Relaxed structures: amorphous Si0.6La0.4O1.31N0.33 on 4H-SiC

The learned potential PET-MAD made the insulator by melting and quenching. DFT then relaxed each cell, the stacks only partly.

A periodic stack with two interfaces, and hydrogen caps where the channel is cut (C120H24La15N15O58Si143), relaxed in r2SCAN:
375
Lattice="9.2284 5.328 0 -9.2284 5.328 0 0 0 45.6013" pbc="T T T"
Si 1.5 2.628 0.009
Si 3.083 5.346 0.022
Si -1.522 7.907 0.049
Si 4.569 7.987 -0.001
Si 0.025 5.294 0.05
Si 1.509 7.97 0.057
Si 0 10.649 0.092
C -4.632 4.435 0.618
C -1.547 4.405 0.561
C 1.552 4.41 0.64
C 4.611 4.413 0.619
C -6.155 7.071 0.555
C -3.098 7.089 0.594
C 6.112 7.056 0.595
C -1.53 9.724 0.594
C -0.036 1.751 0.671
C 0.003 7.062 0.704
C 3.049 7.108 0.658
C 1.525 9.751 0.661
Si -0.008 1.774 2.529
Si -7.689 4.438 2.537
Si -4.618 4.443 2.502
Si -1.541 4.431 2.482
Si 1.541 4.434 2.516
Si 4.614 4.433 2.501
Si -6.145 7.098 2.48
Si -3.085 7.101 2.491
Si 3.071 7.105 2.524
Si 6.144 7.093 2.493
Si -1.538 9.761 2.514
Si 0.003 7.094 2.55
C -1.538 0.888 3.142
C 1.538 0.888 3.142
C -6.152 3.552 3.142
C -3.076 3.552 3.142
C 0 3.552 3.142
C 3.076 3.552 3.142
C 6.152 3.552 3.142
C -4.614 6.216 3.142
C -1.538 6.216 3.142
C 1.538 6.216 3.142
C 4.614 6.216 3.142
C 0 8.88 3.142
Si -1.538 0.888 5.036
Si 1.538 0.888 5.036
Si -6.152 3.552 5.036
Si -3.076 3.552 5.036
Si 0 3.552 5.036
Si 3.076 3.552 5.036
Si 6.152 3.552 5.036
Si -4.614 6.216 5.036
Si -1.538 6.216 5.036
Si 1.538 6.216 5.036
Si 4.614 6.216 5.036
Si 0 8.88 5.036
C -3.076 1.776 5.666
C 0 1.776 5.666
C 3.076 1.776 5.666
C -7.69 4.44 5.666
C -4.614 4.44 5.666
C -1.538 4.44 5.666
C 1.538 4.44 5.666
C 4.614 4.44 5.666
C 7.69 4.44 5.666
C -3.076 7.104 5.666
C 0 7.104 5.666
C 3.076 7.104 5.666
Si -3.076 1.776 7.554
Si 0 1.776 7.554
Si 3.076 1.776 7.554
Si -7.69 4.44 7.554
Si -4.614 4.44 7.554
Si -1.538 4.44 7.554
Si 1.538 4.44 7.554
Si 4.614 4.44 7.554
Si 7.69 4.44 7.554
Si -3.076 7.104 7.554
Si 0 7.104 7.554
Si 3.076 7.104 7.554
C 0 0 8.178
C -4.614 2.664 8.178
C -1.538 2.664 8.178
C 1.538 2.664 8.178
C 4.614 2.664 8.178
C -6.152 5.328 8.178
C -3.076 5.328 8.178
C 0 5.328 8.178
C 3.076 5.328 8.178
C 6.152 5.328 8.178
C -1.538 7.992 8.178
C 1.538 7.992 8.178
Si 0 0 10.071
Si -4.614 2.664 10.071
Si -1.538 2.664 10.071
Si 1.538 2.664 10.071
Si 4.614 2.664 10.071
Si -6.152 5.328 10.071
Si -3.076 5.328 10.071
Si 0 5.328 10.071
Si 3.076 5.328 10.071
Si 6.152 5.328 10.071
Si -1.538 7.992 10.071
Si 1.538 7.992 10.071
C -3.076 1.776 10.702
C 0 1.776 10.702
C 3.076 1.776 10.702
C -7.69 4.44 10.702
C -4.614 4.44 10.702
C -1.538 4.44 10.702
C 1.538 4.44 10.702
C 4.614 4.44 10.702
C 7.69 4.44 10.702
C -3.076 7.104 10.702
C 0 7.104 10.702
C 3.076 7.104 10.702
H -3.076 1.776 11.772
H 0 1.776 11.772
H 3.076 1.776 11.772
H -7.69 4.44 11.772
H -4.614 4.44 11.772
H -1.538 4.44 11.772
H 1.538 4.44 11.772
H 4.614 4.44 11.772
H 7.69 4.44 11.772
H -3.076 7.104 11.772
H 0 7.104 11.772
H 3.076 7.104 11.772
H -3.076 1.776 15.632
H 0 1.776 15.632
H 3.076 1.776 15.632
H -7.69 4.44 15.632
H -4.614 4.44 15.632
H -1.538 4.44 15.632
H 1.538 4.44 15.632
H 4.614 4.44 15.632
H 7.69 4.44 15.632
H -3.076 7.104 15.632
H 0 7.104 15.632
H 3.076 7.104 15.632
C -3.076 1.776 16.702
C 0 1.776 16.702
C 3.076 1.776 16.702
C -7.69 4.44 16.702
C -4.614 4.44 16.702
C -1.538 4.44 16.702
C 1.538 4.44 16.702
C 4.614 4.44 16.702
C 7.69 4.44 16.702
C -3.076 7.104 16.702
C 0 7.104 16.702
C 3.076 7.104 16.702
Si 0 0 17.333
Si -4.614 2.664 17.333
Si -1.538 2.664 17.333
Si 1.538 2.664 17.333
Si 4.614 2.664 17.333
Si -6.152 5.328 17.333
Si -3.076 5.328 17.333
Si 0 5.328 17.333
Si 3.076 5.328 17.333
Si 6.152 5.328 17.333
Si -1.538 7.992 17.333
Si 1.538 7.992 17.333
C 0 0 19.227
C -4.614 2.664 19.227
C -1.538 2.664 19.227
C 1.538 2.664 19.227
C 4.614 2.664 19.227
C -6.152 5.328 19.227
C -3.076 5.328 19.227
C 0 5.328 19.227
C 3.076 5.328 19.227
C 6.152 5.328 19.227
C -1.538 7.992 19.227
C 1.538 7.992 19.227
Si -3.076 1.776 19.85
Si 0 1.776 19.85
Si 3.076 1.776 19.85
Si -7.69 4.44 19.85
Si -4.614 4.44 19.85
Si -1.538 4.44 19.85
Si 1.538 4.44 19.85
Si 4.614 4.44 19.85
Si 7.69 4.44 19.85
Si -3.076 7.104 19.85
Si 0 7.104 19.85
Si 3.076 7.104 19.85
C -3.076 1.776 21.738
C 0 1.776 21.738
C 3.076 1.776 21.738
C -7.69 4.44 21.738
C -4.614 4.44 21.738
C -1.538 4.44 21.738
C 1.538 4.44 21.738
C 4.614 4.44 21.738
C 7.69 4.44 21.738
C -3.076 7.104 21.738
C 0 7.104 21.738
C 3.076 7.104 21.738
Si -1.538 0.888 22.369
Si 1.538 0.888 22.369
Si -6.152 3.552 22.369
Si -3.076 3.552 22.369
Si 0 3.552 22.369
Si 3.076 3.552 22.369
Si 6.152 3.552 22.369
Si -4.614 6.216 22.369
Si -1.538 6.216 22.369
Si 1.538 6.216 22.369
Si 4.614 6.216 22.369
Si 0 8.88 22.369
C -1.538 0.888 24.262
C 1.538 0.888 24.262
C -6.152 3.552 24.262
C -3.076 3.552 24.262
C 0 3.552 24.262
C 3.076 3.552 24.262
C 6.152 3.552 24.262
C -4.614 6.216 24.262
C -1.538 6.216 24.262
C 1.538 6.216 24.262
C 4.614 6.216 24.262
C 0 8.88 24.262
Si 7.69 4.442 24.846
Si -3.074 1.774 24.865
Si -0.002 1.792 24.879
Si 3.087 1.789 24.912
Si -7.69 4.443 24.875
Si -4.609 4.439 24.854
Si -1.535 4.447 24.875
Si 1.535 4.43 24.944
Si 4.599 4.441 24.92
Si -3.07 7.106 24.87
Si 0.016 7.111 24.891
Si 3.075 7.097 24.93
C -3.059 1.784 26.74
C -4.592 4.451 26.709
C -1.536 4.48 26.745
C 7.691 4.459 26.7
C -0.008 1.819 26.77
C -7.69 4.492 26.768
C 4.592 4.461 26.831
C -3.035 7.128 26.757
C 0.058 7.148 26.791
C 3.122 1.802 26.867
C 1.519 4.415 26.866
C 3.085 7.114 26.868
Si -0.042 0.044 27.309
Si -6.105 5.324 27.331
Si 6.151 5.35 27.32
Si -3.067 5.361 27.335
Si -1.477 8.025 27.316
Si -4.579 2.678 27.354
Si -1.552 2.72 27.355
Si -4.53 8.027 27.446
Si 1.578 8.066 27.428
Si 1.53 2.625 27.49
Si -0.01 5.364 27.453
Si 3.016 5.314 27.648
O -0.2 0.162 28.933
O -4.341 2.833 28.974
O -1.744 2.897 28.993
O -6.005 5.17 28.972
O 6.227 5.211 28.966
O -0.168 5.564 29.026
O -1.506 8.217 28.971
N -3.155 5.284 29.113
O 1.663 8.337 29.122
O 1.476 2.213 29.152
N -4.112 8.014 29.238
N 2.825 5.228 29.317
Si -3.056 3.607 29.637
Si 6.518 3.782 29.628
Si 0.596 1.06 30.014
Si -6.78 4.187 30.002
Si -3.57 6.584 30.083
O -7.736 5.24 30.773
La 1.005 6.294 30.753
La 3.197 3.718 30.954
O -0.305 1.759 31.114
O -5.91 3.461 31.125
O -3.214 3.64 31.221
O 6.821 3.943 31.184
O 0.506 4.26 31.516
N -3.468 6.855 31.691
Si -4.578 3.375 32.116
Si 0.331 2.819 32.21
O 1.872 2.315 32.443
O 2.841 5.481 32.398
Si -2.452 8.09 32.352
O 4.803 7.17 32.553
O -1.032 7.481 32.823
O -4.644 4.491 33.24
O -0.695 2.833 33.443
Si 3.665 6.4 33.448
O 5.992 3.542 33.565
O 7.119 5.991 33.895
La -5.927 6.45 34.011
O 2.747 7.58 34.069
La -2.32 5.263 34.276
Si 6.084 4.913 34.502
Si -1.523 2.029 34.645
N 4.509 5.547 34.687
La 0.557 7.488 34.883
O -2.716 3.079 35.009
O -7.084 5.025 34.989
N -0.168 5.221 35.079
O 2.015 3.099 35.575
O -4.268 5.743 35.637
O -0.578 1.631 35.851
La -5.085 3.493 35.946
Si 1.076 4.521 35.853
O 2.215 5.76 35.929
O 6.593 4.518 35.978
O -2.019 7.254 36.094
Si 3.84 5.525 36.305
O -0.184 9.017 36.486
Si -1.744 8.716 36.743
La -8.215 5.676 36.923
Si 2.588 3.217 37.197
N 3.998 4.091 37.177
O 4.333 6.734 37.245
O 1.126 4.115 37.506
O -6.572 4.039 37.564
La -3.715 6.607 37.759
N 2.735 1.816 38.074
O -3.744 4.156 38.329
O -2.181 8.729 38.306
La 4.941 5.016 39.344
O 0.853 7.468 39.258
O 0.264 0.647 39.508
O -1.926 5.564 39.53
O -1.457 2.979 39.587
Si -2.717 4.122 39.584
La 0.502 5.393 39.576
La 3.064 8.655 39.614
Si 3.149 2.326 39.664
O -4.45 7.812 39.714
O 2.506 3.839 39.996
Si -0.972 1.556 40.253
O 7.023 5.887 40.44
O 3.979 6.821 40.37
La -0.855 8.65 40.401
O -3.601 3.957 40.944
N -6.407 6.524 40.871
Si -7.974 5.986 40.971
N 0.056 1.763 41.626
N 1.202 9.746 41.606
O -0.068 6.787 41.76
O 4.739 4.738 41.85
O -2.637 8.336 41.896
La -4.008 6.19 42.122
La 5.497 7.093 42.369
La 2.51 3.967 42.54
Si 5.619 3.849 42.899
Si -0.087 1.858 43.332
Si 0.001 7.016 43.347
Si 1.455 9.677 43.274
N 4.604 2.767 43.744
N -1.587 2.313 43.843
N 1.308 2.559 43.926
O 6.221 5.033 43.914
O -6.421 5.081 43.907
O -3.177 5.322 43.931
O -9.038 5.402 43.946
N 1.247 8.108 43.913
O 0.193 5.524 44.006
O 3.121 5.456 44.019
O -1.349 7.69 44.02
O 4.481 8.05 43.999
Si -1.59 2.599 45.527
Si 4.598 2.657 45.485
Si -3.097 5.306 45.543
Si -6.178 5.279 45.581
Si 6.146 5.263 45.593

A periodic stack with two interfaces, and hydrogen caps where the channel is cut (C120H24La15N15O58Si143), relaxed in r2SCAN:
375
Lattice="9.2284 5.328 0 -9.2284 5.328 0 0 0 46.0909" pbc="T T T"
Si -9.213 5.319 0.041
Si 1.594 7.998 0.032
Si 3.045 5.33 0.061
Si 6.121 5.325 0.06
Si 4.624 7.954 0.064
Si -1.549 7.959 0.359
C -1.567 4.431 0.548
C -3.125 7.085 0.543
C 3.041 1.78 0.566
C -4.625 4.416 0.629
C 1.51 4.411 0.593
C 4.593 4.439 0.645
C 0.017 7.093 0.603
C -1.548 9.753 0.632
C 1.538 9.764 0.607
C -0.027 1.754 0.673
C 3.073 7.091 0.712
C 6.155 7.085 0.697
Si -3.078 1.779 2.542
Si 0.001 1.775 2.528
Si 3.064 1.78 2.472
Si -7.679 4.444 2.497
Si -4.614 4.432 2.494
Si -1.548 4.43 2.47
Si 1.531 4.426 2.493
Si 4.602 4.442 2.523
Si -3.094 7.093 2.529
Si 0.012 7.099 2.544
Si 3.081 7.107 2.55
Si 7.692 4.444 2.563
C -1.538 0.888 3.142
C 1.538 0.888 3.142
C -6.152 3.552 3.142
C -3.076 3.552 3.142
C 0 3.552 3.142
C 3.076 3.552 3.142
C 6.152 3.552 3.142
C -4.614 6.216 3.142
C -1.538 6.216 3.142
C 1.538 6.216 3.142
C 4.614 6.216 3.142
C 0 8.88 3.142
Si -1.538 0.888 5.036
Si 1.538 0.888 5.036
Si -6.152 3.552 5.036
Si -3.076 3.552 5.036
Si 0 3.552 5.036
Si 3.076 3.552 5.036
Si 6.152 3.552 5.036
Si -4.614 6.216 5.036
Si -1.538 6.216 5.036
Si 1.538 6.216 5.036
Si 4.614 6.216 5.036
Si 0 8.88 5.036
C -3.076 1.776 5.666
C 0 1.776 5.666
C 3.076 1.776 5.666
C -7.69 4.44 5.666
C -4.614 4.44 5.666
C -1.538 4.44 5.666
C 1.538 4.44 5.666
C 4.614 4.44 5.666
C 7.69 4.44 5.666
C -3.076 7.104 5.666
C 0 7.104 5.666
C 3.076 7.104 5.666
Si -3.076 1.776 7.554
Si 0 1.776 7.554
Si 3.076 1.776 7.554
Si -7.69 4.44 7.554
Si -4.614 4.44 7.554
Si -1.538 4.44 7.554
Si 1.538 4.44 7.554
Si 4.614 4.44 7.554
Si 7.69 4.44 7.554
Si -3.076 7.104 7.554
Si 0 7.104 7.554
Si 3.076 7.104 7.554
C 0 0 8.178
C -4.614 2.664 8.178
C -1.538 2.664 8.178
C 1.538 2.664 8.178
C 4.614 2.664 8.178
C -6.152 5.328 8.178
C -3.076 5.328 8.178
C 0 5.328 8.178
C 3.076 5.328 8.178
C 6.152 5.328 8.178
C -1.538 7.992 8.178
C 1.538 7.992 8.178
Si 0 0 10.071
Si -4.614 2.664 10.071
Si -1.538 2.664 10.071
Si 1.538 2.664 10.071
Si 4.614 2.664 10.071
Si -6.152 5.328 10.071
Si -3.076 5.328 10.071
Si 0 5.328 10.071
Si 3.076 5.328 10.071
Si 6.152 5.328 10.071
Si -1.538 7.992 10.071
Si 1.538 7.992 10.071
C -3.076 1.776 10.702
C 0 1.776 10.702
C 3.076 1.776 10.702
C -7.69 4.44 10.702
C -4.614 4.44 10.702
C -1.538 4.44 10.702
C 1.538 4.44 10.702
C 4.614 4.44 10.702
C 7.69 4.44 10.702
C -3.076 7.104 10.702
C 0 7.104 10.702
C 3.076 7.104 10.702
H -3.076 1.776 11.772
H 0 1.776 11.772
H 3.076 1.776 11.772
H -7.69 4.44 11.772
H -4.614 4.44 11.772
H -1.538 4.44 11.772
H 1.538 4.44 11.772
H 4.614 4.44 11.772
H 7.69 4.44 11.772
H -3.076 7.104 11.772
H 0 7.104 11.772
H 3.076 7.104 11.772
H -3.076 1.776 15.632
H 0 1.776 15.632
H 3.076 1.776 15.632
H -7.69 4.44 15.632
H -4.614 4.44 15.632
H -1.538 4.44 15.632
H 1.538 4.44 15.632
H 4.614 4.44 15.632
H 7.69 4.44 15.632
H -3.076 7.104 15.632
H 0 7.104 15.632
H 3.076 7.104 15.632
C -3.076 1.776 16.702
C 0 1.776 16.702
C 3.076 1.776 16.702
C -7.69 4.44 16.702
C -4.614 4.44 16.702
C -1.538 4.44 16.702
C 1.538 4.44 16.702
C 4.614 4.44 16.702
C 7.69 4.44 16.702
C -3.076 7.104 16.702
C 0 7.104 16.702
C 3.076 7.104 16.702
Si 0 0 17.333
Si -4.614 2.664 17.333
Si -1.538 2.664 17.333
Si 1.538 2.664 17.333
Si 4.614 2.664 17.333
Si -6.152 5.328 17.333
Si -3.076 5.328 17.333
Si 0 5.328 17.333
Si 3.076 5.328 17.333
Si 6.152 5.328 17.333
Si -1.538 7.992 17.333
Si 1.538 7.992 17.333
C 0 0 19.227
C -4.614 2.664 19.227
C -1.538 2.664 19.227
C 1.538 2.664 19.227
C 4.614 2.664 19.227
C -6.152 5.328 19.227
C -3.076 5.328 19.227
C 0 5.328 19.227
C 3.076 5.328 19.227
C 6.152 5.328 19.227
C -1.538 7.992 19.227
C 1.538 7.992 19.227
Si -3.076 1.776 19.85
Si 0 1.776 19.85
Si 3.076 1.776 19.85
Si -7.69 4.44 19.85
Si -4.614 4.44 19.85
Si -1.538 4.44 19.85
Si 1.538 4.44 19.85
Si 4.614 4.44 19.85
Si 7.69 4.44 19.85
Si -3.076 7.104 19.85
Si 0 7.104 19.85
Si 3.076 7.104 19.85
C -3.076 1.776 21.738
C 0 1.776 21.738
C 3.076 1.776 21.738
C -7.69 4.44 21.738
C -4.614 4.44 21.738
C -1.538 4.44 21.738
C 1.538 4.44 21.738
C 4.614 4.44 21.738
C 7.69 4.44 21.738
C -3.076 7.104 21.738
C 0 7.104 21.738
C 3.076 7.104 21.738
Si -1.538 0.888 22.369
Si 1.538 0.888 22.369
Si -6.152 3.552 22.369
Si -3.076 3.552 22.369
Si 0 3.552 22.369
Si 3.076 3.552 22.369
Si 6.152 3.552 22.369
Si -4.614 6.216 22.369
Si -1.538 6.216 22.369
Si 1.538 6.216 22.369
Si 4.614 6.216 22.369
Si 0 8.88 22.369
C -1.538 0.888 24.262
C 1.538 0.888 24.262
C -6.152 3.552 24.262
C -3.076 3.552 24.262
C 0 3.552 24.262
C 3.076 3.552 24.262
C 6.152 3.552 24.262
C -4.614 6.216 24.262
C -1.538 6.216 24.262
C 1.538 6.216 24.262
C 4.614 6.216 24.262
C 0 8.88 24.262
Si 1.539 4.438 24.836
Si -3.075 1.776 24.875
Si 0 1.777 24.908
Si 3.081 1.778 24.899
Si -7.689 4.439 24.871
Si -4.602 4.444 24.914
Si -1.546 4.442 24.912
Si 4.624 4.443 24.893
Si 7.689 4.445 24.912
Si -3.073 7.1 24.89
Si 0.001 7.103 24.904
Si 3.079 7.105 24.902
C -3.07 1.781 26.71
C -7.675 4.444 26.726
C 1.55 4.457 26.651
C -3.057 7.106 26.739
C 0.001 1.779 26.827
C -1.539 4.446 26.812
C 4.632 4.447 26.776
C -4.588 4.451 26.816
C -6.127 7.111 26.808
C 0.012 7.104 26.83
C 3.087 7.11 26.823
C -1.513 9.777 26.82
Si 0.025 5.296 27.346
Si 3.084 5.308 27.344
Si -4.576 2.669 27.394
Si -1.564 2.664 27.395
Si 1.556 2.696 27.379
Si -9.197 5.324 27.42
Si -6.131 5.324 27.373
Si -4.568 8.006 27.386
Si -1.546 7.998 27.408
Si 1.551 8.015 27.39
Si -3.058 5.364 27.546
Si 6.162 5.362 27.472
O -4.403 2.6 29.027
O -1.76 2.595 29.026
O 0.295 5.035 28.973
O 2.868 5.052 28.956
O -6.304 5.216 29.011
O -1.689 7.944 29.048
O -4.396 7.986 29.014
O -8.937 5.228 29.058
O 1.528 8.233 29.062
N 6.164 5.525 29.153
N -3.049 5.594 29.235
Si 1.628 3.993 29.306
Si -3.09 1.798 29.649
Si -7.608 4.47 29.634
Si -3.071 7.239 29.671
O 1.568 3.897 30.881
La 0.873 6.327 31.129
O -3.101 2.193 31.228
O -7.468 4.432 31.212
O -3.076 7.399 31.272
La -3.021 4.817 31.682
O 3.045 6.728 31.757
O -0.636 1.775 32.018
O -0.973 5.408 32.291
Si -2.135 1.729 32.515
La 1.262 2.643 32.84
Si -7.026 4.544 32.793
O -5.399 4.976 32.915
O 6.543 5.659 33.162
La -3.25 8.692 33.234
O 1.463 5.572 33.328
Si 2.672 6.706 33.317
N 1.811 8.318 33.434
O -7.76 5.748 33.512
O 3.788 2.364 33.578
O -2.454 2.914 33.628
O -3.307 6.18 33.827
Si -4.93 6.187 34.016
O 3.729 6.492 34.506
La -0.651 5.232 34.626
O -0.751 8.746 34.695
Si 0.868 8.379 34.825
O 0.65 3.343 35.026
La 5.912 6.768 35.352
O -5.407 5.955 35.53
O 0.916 6.911 35.491
N 6.116 3.84 35.905
O 1.55 9.385 35.898
Si -1.541 8.622 36.193
La 2.267 2.51 36.368
N -1.477 6.979 36.557
O -4.68 2.73 36.669
O 3.764 4.631 36.898
La 2.693 6.735 37.007
Si 5.085 3.764 37.273
O -2.008 1.286 37.438
La -4.505 4.825 37.379
N -0.669 9.603 37.377
Si 1.067 9.805 37.402
N -2.087 4.575 37.543
O -7.49 5.909 37.719
Si -1.216 5.995 37.866
O -4.751 7.694 37.88
O 0.419 5.649 37.962
Si 7.507 5.268 38.316
O 1.775 8.664 38.33
O 5.995 4.522 38.511
N 1.408 3.258 38.673
La -1.185 2.91 38.97
Si 1.252 4.874 39.236
O -1.578 6.637 39.365
N 2.527 5.878 39.705
La 2.942 1.869 39.837
O -4.92 5.272 39.795
N 8.032 5.838 39.824
N -4.482 2.703 39.943
N 0.037 4.716 40.482
La 4.862 5.777 40.49
La 2.332 8.417 40.502
O -7.702 5.515 40.556
Si -4.089 4.156 40.666
Si -1.32 5.704 40.678
O -2.514 4.572 40.783
Si -0.026 0.216 40.997
O -0.179 9.412 41.716
O -1.128 6.569 42.021
O 3.001 3.349 42.084
O 5.583 3.746 42.123
O -0.083 1.438 42.191
O -4.689 4.173 42.221
O 6.107 6.68 42.237
O 2.876 6.811 42.341
O -4.548 6.665 42.431
La 1.227 4.912 42.494
Si 4.376 2.895 42.776
La -1.628 8.496 42.999
Si -4.717 5.32 43.387
Si -0.144 1.6 43.78
Si 6.137 6.907 43.771
Si 3.161 7.069 43.879
N -6.063 5.309 44.322
N -1.613 2.321 44.368
O 1.093 2.539 44.412
O 4.541 2.932 44.424
O -3.313 5.314 44.355
O 0.008 5.428 44.415
N 4.681 7.633 44.449
O -0.063 0.091 44.484
O 6.211 5.379 44.522
O 3.008 5.515 44.515
O 1.854 7.88 44.505
Si 4.541 2.704 46.034
Si -6.14 5.313 45.952
Si -3.136 5.272 45.982
Si -0.02 5.306 45.992
Si -1.564 2.622 46.085
Si 1.465 2.628 46.055
